Relaxed structures from a DFT study of these cases:
- Br in place of one Al atom in the top plane of the Al/Sc-terminated Al3Sc(111) surface
- Br in place of one Al atom 2.5 Å below the Al/Sc-terminated Al3Sc(111) surface
- Br in place of one Al atom 4.9 Å below the Al/Sc-terminated Al3Sc(111) surface

They can include metastable forms, forms that only their symmetry keeps from distorting, and reference structures, such as a clean host or a free molecule. Many lattices were held, and may come from another functional. Learned potentials proposed many of the starting structures, and made any amorphous part.

A slab (53 Al, 1 Br and 18 Sc atoms), relaxed in rev-vdW-DF2 with the first 24 atoms held:
72
Lattice="10.0212 0 0 -5.0106 8.6786 0 0 0 25.3" pbc="T T F"
Sc 3.34 0 5.5
Al 8.351 0 5.5
Al 0.835 1.446 5.5
Al 5.846 1.446 5.5
Sc -1.67 2.893 5.5
Al 3.34 2.893 5.5
Al 0.835 4.339 5.5
Al 5.846 4.339 5.5
Al -1.67 5.786 5.5
Sc 3.34 5.786 5.5
Al -4.176 7.232 5.5
Al 0.835 7.232 5.5
Al 1.67 0 7.862
Sc 6.681 0 7.862
Al -0.835 1.446 7.862
Al 4.176 1.446 7.862
Sc 1.67 2.893 7.862
Al 6.681 2.893 7.862
Al -0.835 4.339 7.862
Al 4.175 4.339 7.862
Sc -3.34 5.786 7.862
Al 1.67 5.786 7.862
Al -0.835 7.232 7.862
Al 4.175 7.232 7.862
Sc 0 0.002 10.24
Al 5.02 0.003 10.241
Al 7.518 1.446 10.242
Al 2.505 1.454 10.234
Al 0.01 2.893 10.241
Sc 5.014 2.893 10.239
Al -2.506 4.342 10.239
Al 2.509 4.345 10.236
Sc 0.004 5.792 10.237
Al 5.016 5.788 10.239
Al -2.504 7.237 10.231
Al 2.506 7.239 10.245
Sc 3.343 0.007 12.61
Al 8.357 0.007 12.623
Al 0.832 1.437 12.627
Al 5.855 1.445 12.617
Sc -1.661 2.897 12.618
Al 3.344 2.893 12.6
Al 0.847 4.338 12.592
Al 5.842 4.327 12.617
Al -1.667 5.789 12.587
Sc 3.353 5.798 12.627
Al -4.171 7.24 12.598
Al 0.837 7.237 12.613
Sc 1.692 2.905 14.94
Sc -3.328 5.792 14.901
Al 1.704 0 15.043
Sc 6.684 0.004 15.01
Al 4.182 1.44 15.015
Al 6.735 2.889 15.027
Al -0.828 4.339 14.968
Al 4.185 4.359 15.029
Al 1.682 5.766 14.959
Al -0.86 7.249 14.983
Al -0.838 1.48 15.052
Al 4.174 7.24 15.074
Sc 5.061 2.836 17.32
Sc -0.007 5.766 17.262
Sc 9.999 0.014 17.4
Al 0.052 2.938 17.434
Al -2.468 4.364 17.431
Al 5.049 5.708 17.403
Al 2.481 7.085 17.433
Al -0.136 8.601 17.359
Al 2.523 1.435 17.509
Al 2.543 4.345 17.514
Al -2.513 7.215 17.494
Br 3.303 8.515 19.407

A slab (53 Al, 1 Br and 18 Sc atoms), relaxed in rev-vdW-DF2 with the first 24 atoms held:
72
Lattice="10.0212 0 0 -5.0106 8.6786 0 0 0 25.3" pbc="T T F"
Sc 3.34 0 5.5
Al 8.351 0 5.5
Al 0.835 1.446 5.5
Al 5.846 1.446 5.5
Sc -1.67 2.893 5.5
Al 3.34 2.893 5.5
Al 0.835 4.339 5.5
Al 5.846 4.339 5.5
Al -1.67 5.786 5.5
Sc 3.34 5.786 5.5
Al -4.176 7.232 5.5
Al 0.835 7.232 5.5
Al 1.67 0 7.862
Sc 6.681 0 7.862
Al -0.835 1.446 7.862
Al 4.176 1.446 7.862
Sc 1.67 2.893 7.862
Al 6.681 2.893 7.862
Al -0.835 4.339 7.862
Al 4.175 4.339 7.862
Sc -3.34 5.786 7.862
Al 1.67 5.786 7.862
Al -0.835 7.232 7.862
Al 4.175 7.232 7.862
Sc -0.001 0.003 10.237
Al 5.017 0.001 10.244
Al 7.516 1.447 10.239
Al 2.507 1.453 10.238
Al 0.011 2.894 10.239
Sc 5.013 2.894 10.237
Al -2.51 4.349 10.24
Al 2.509 4.346 10.235
Sc 0.004 5.793 10.235
Al 5.015 5.79 10.238
Al -2.502 7.239 10.235
Al 2.503 7.238 10.245
Sc 3.339 0.009 12.625
Al 8.344 0.005 12.614
Al 0.829 1.432 12.622
Al 5.854 1.443 12.614
Sc -1.661 2.908 12.602
Al 3.347 2.891 12.603
Al 0.843 4.339 12.591
Al 5.837 4.327 12.622
Al -1.675 5.792 12.591
Sc 3.35 5.788 12.626
Al 0.834 7.23 12.617
Al 5.841 7.237 12.602
Sc 1.68 2.885 14.928
Sc 6.669 5.791 14.928
Al 4.186 1.438 15.045
Al -0.845 1.485 14.994
Al 6.719 2.903 14.994
Al -0.834 4.34 14.969
Al 1.699 5.752 14.985
Al -0.879 7.24 14.985
Al 4.163 7.238 15.046
Sc 1.668 8.675 15.013
Al 1.685 0.004 15.067
Al 4.171 4.354 15.068
Sc -0.009 5.77 17.273
Sc 9.868 0.07 17.367
Sc 5.149 2.795 17.367
Al 2.495 7.012 17.401
Al -0.186 8.56 17.4
Al 2.485 1.427 17.515
Al 0.078 2.978 17.475
Al -2.471 4.45 17.476
Al 5.004 5.757 17.514
Al 2.572 4.277 17.566
Al -2.591 7.258 17.563
Br 7.466 1.359 18.567

A slab (53 Al, 1 Br and 18 Sc atoms), relaxed in rev-vdW-DF2 with the first 24 atoms held:
72
Lattice="10.0212 0 0 -5.0106 8.6786 0 0 0 25.3" pbc="T T F"
Sc 3.34 0 5.5
Al 8.351 0 5.5
Al 0.835 1.446 5.5
Al 5.846 1.446 5.5
Sc -1.67 2.893 5.5
Al 3.34 2.893 5.5
Al 0.835 4.339 5.5
Al 5.846 4.339 5.5
Al -1.67 5.786 5.5
Sc 3.34 5.786 5.5
Al -4.176 7.232 5.5
Al 0.835 7.232 5.5
Al 1.67 0 7.862
Sc 6.681 0 7.862
Al -0.835 1.446 7.862
Al 4.176 1.446 7.862
Sc 1.67 2.893 7.862
Al 6.681 2.893 7.862
Al -0.835 4.339 7.862
Al 4.175 4.339 7.862
Sc -3.34 5.786 7.862
Al 1.67 5.786 7.862
Al -0.835 7.232 7.862
Al 4.175 7.232 7.862
Sc 0.004 0.005 10.245
Al 5.022 0.009 10.236
Al 2.495 1.463 10.248
Al 7.523 1.459 10.241
Al -0.002 2.893 10.244
Sc 5.013 2.899 10.245
Al -2.504 4.338 10.244
Al 2.512 4.34 10.237
Sc 0.007 5.798 10.226
Al 5.03 5.785 10.249
Al -2.508 7.238 10.237
Al 2.507 7.247 10.235
Al 0.875 4.35 12.545
Al -1.681 5.826 12.545
Sc 3.323 0.012 12.611
Al 5.844 1.431 12.593
Al 0.816 1.454 12.636
Al 3.342 2.888 12.637
Al 5.86 4.327 12.636
Sc 3.359 5.777 12.611
Al 0.835 7.233 12.596
Al 5.839 7.231 12.637
Al 3.327 8.67 12.593
Sc -1.659 2.913 12.708
Sc 1.65 8.646 14.934
Al 9.169 1.223 15.036
Al 6.493 2.768 15.035
Sc 1.563 2.917 14.979
Al 4.146 4.33 15.035
Sc -3.267 5.705 14.979
Al 1.772 5.814 15.001
Al -0.863 7.335 15.002
Al -3.336 8.649 15.035
Al 4.085 1.401 15.056
Al 4.18 7.133 15.056
Br -0.979 4.091 15.269
Sc -0.045 5.71 17.194
Sc 4.962 2.863 17.35
Sc 5.007 8.623 17.35
Al 2.496 1.377 17.526
Al 7.494 1.413 17.53
Al 2.462 4.329 17.481
Al 4.955 5.744 17.525
Al -2.494 7.19 17.481
Al 2.501 7.176 17.512
Al -0.048 8.648 17.512
Al 0.038 2.76 17.836
Al 7.382 4.304 17.833

A slab (53 Al, 1 Br and 18 Sc atoms), relaxed in rev-vdW-DF2 with the first 24 atoms held:
72
Lattice="10.0212 0 0 -5.0106 8.6786 0 0 0 25.3" pbc="T T F"
Sc 3.34 0 5.5
Al 8.351 0 5.5
Al 0.835 1.446 5.5
Al 5.846 1.446 5.5
Sc -1.67 2.893 5.5
Al 3.34 2.893 5.5
Al 0.835 4.339 5.5
Al 5.846 4.339 5.5
Al -1.67 5.786 5.5
Sc 3.34 5.786 5.5
Al -4.176 7.232 5.5
Al 0.835 7.232 5.5
Al 1.67 0 7.862
Sc 6.681 0 7.862
Al -0.835 1.446 7.862
Al 4.176 1.446 7.862
Sc 1.67 2.893 7.862
Al 6.681 2.893 7.862
Al -0.835 4.339 7.862
Al 4.175 4.339 7.862
Sc -3.34 5.786 7.862
Al 1.67 5.786 7.862
Al -0.835 7.232 7.862
Al 4.175 7.232 7.862
Sc 0.006 0.011 10.244
Al 5.017 0.007 10.236
Al 7.517 1.448 10.226
Al 2.504 1.457 10.241
Al 0.007 2.897 10.241
Sc 5.013 2.903 10.245
Al -2.508 4.347 10.237
Al 2.501 4.339 10.248
Sc 0.002 5.79 10.24
Al 5.015 5.789 10.24
Al -2.506 7.23 10.248
Al 2.508 7.241 10.236
Sc 3.337 0.007 12.614
Al 5.84 1.447 12.593
Al 0.827 1.479 12.631
Sc -1.671 2.895 12.599
Al 3.331 2.897 12.615
Al 5.873 4.344 12.628
Al 0.812 4.36 12.639
Al -1.65 5.779 12.634
Sc 3.34 5.786 12.617
Al -4.173 7.237 12.611
Al 0.843 7.257 12.593
Al 3.337 8.674 12.592
Sc 6.677 0.012 14.928
Al 1.705 0.004 15.003
Al 4.158 1.41 15.009
Al 9.176 1.442 14.957
Sc 1.637 2.923 15.016
Al 6.741 2.894 15.003
Al 4.184 4.343 14.959
Sc -3.332 5.784 14.975
Al 1.678 5.8 15.038
Al -0.828 7.23 15.017
Al 4.153 7.215 14.992
Al -0.141 2.802 17.349
Sc 5.012 2.876 17.254
Sc -4.998 8.658 17.267
Al 2.598 4.339 17.426
Al 7.479 4.266 17.425
Sc 0.001 5.743 17.41
Al -2.479 7.245 17.447
Al 2.566 7.257 17.383
Al 4.967 0.01 17.471
Al 2.515 1.427 17.467
Al 4.989 5.764 17.497
Al 7.49 1.398 17.575
Br 1.024 4.603 19.567

A slab (53 Al, 1 Br and 18 Sc atoms), relaxed in rev-vdW-DF2 with the first 24 atoms held:
72
Lattice="10.0212 0 0 -5.0106 8.6786 0 0 0 25.3" pbc="T T F"
Sc 3.34 0 5.5
Al 8.351 0 5.5
Al 0.835 1.446 5.5
Al 5.846 1.446 5.5
Sc -1.67 2.893 5.5
Al 3.34 2.893 5.5
Al 0.835 4.339 5.5
Al 5.846 4.339 5.5
Al -1.67 5.786 5.5
Sc 3.34 5.786 5.5
Al -4.176 7.232 5.5
Al 0.835 7.232 5.5
Al 1.67 0 7.862
Sc 6.681 0 7.862
Al -0.835 1.446 7.862
Al 4.176 1.446 7.862
Sc 1.67 2.893 7.862
Al 6.681 2.893 7.862
Al -0.835 4.339 7.862
Al 4.175 4.339 7.862
Sc -3.34 5.786 7.862
Al 1.67 5.786 7.862
Al -0.835 7.232 7.862
Al 4.175 7.232 7.862
Sc 10.006 0.005 10.238
Al 2.494 1.438 10.234
Al -2.455 4.349 10.167
Sc 0.011 5.775 10.238
Al 4.994 5.834 10.167
Al -0.002 8.665 10.234
Al 7.503 1.457 10.266
Al 0.02 2.884 10.272
Sc 5.014 2.9 10.293
Al 2.521 4.333 10.266
Al -2.511 7.223 10.25
Al 2.488 7.245 10.272
Al 5.851 1.245 12.622
Al 0.776 1.428 12.636
Al 3.163 2.797 12.622
Al 0.815 4.319 12.631
Al -1.578 5.829 12.619
Al 0.848 7.172 12.636
Al -4.184 7.333 12.619
Sc -1.678 8.666 12.636
Al 3.333 8.652 12.631
Sc 8.281 2.91 12.654
Sc 3.39 5.734 12.653
Br 5.751 4.177 12.801
Sc 6.651 5.733 14.929
Al 9.184 1.416 15.017
Sc 1.635 2.876 14.984
Al -0.879 4.312 15.039
Al 1.645 5.769 15.017
Al 4.173 7.181 15.04
Sc 1.673 8.64 14.984
Al 4.176 1.448 15.054
Al -0.862 7.256 15.056
Al -3.307 8.667 15.056
Al 6.79 2.782 15.275
Al 4.024 4.378 15.275
Sc -0.018 5.772 17.327
Sc 5.007 8.656 17.327
Sc 4.998 2.872 17.402
Al 2.502 1.405 17.53
Al -0.058 2.884 17.511
Al 2.526 7.178 17.512
Al -0.034 8.656 17.529
Al 7.515 4.329 17.599
Al 5.002 5.78 17.598
Al -2.512 7.222 17.568
Al 7.516 1.41 17.66
Al 2.473 4.321 17.66
